Relaxed crystal structures

ZrCuSb (P63/mmc), relaxed in r2SCAN:
{"group": "P6_3/mmc", "cell": {"a": 4.213, "c": 7.464}, "sites": [["Zr", "2a", 0, 0, 0], ["Cu", "2c", "1/3", "2/3", 0.25], ["Sb", "2d", "1/3", "2/3", 0.75]]}

YCdSb (P4/nmm), relaxed in r2SCAN:
{"group": "P4/nmm", "origin": 2, "cell": {"a": 4.297, "c": 8.893}, "sites": [["Cd", "2a", 0.75, 0.25, 0], ["Y", "2c", 0.25, 0.25, 0.3311], ["Sb", "2c", 0.25, 0.25, 0.6798]]}

Ba2Cd3Sb4 (C222), relaxed in r2SCAN:
{"group": "C222", "cell": {"a": 6.698, "b": 13.078, "c": 6.678}, "sites": [["Cd", "2b", 0, 0.5, 0], ["Cd", "2c", 0.5, 0, 0.5], ["Cd", "2d", 0, 0, 0.5], ["Ba", "4k", 0.25, 0.25, 0.7472], ["Sb", "8l", 0.2437, 0.1281, 0.2427]]}

YZnSb (P63/mmc), relaxed in r2SCAN:
{"group": "P6_3/mmc", "cell": {"a": 4.415, "c": 8.16}, "sites": [["Y", "2a", 0, 0, 0], ["Zn", "2c", "1/3", "2/3", 0.25], ["Sb", "2d", "1/3", "2/3", 0.75]]}

AcCdSb (P63/mmc), relaxed in r2SCAN:
{"group": "P6_3/mmc", "cell": {"a": 4.875, "c": 9.012}, "sites": [["Ac", "2a", 0, 0, 0], ["Cd", "2c", "1/3", "2/3", 0.25], ["Sb", "2d", "1/3", "2/3", 0.75]]}
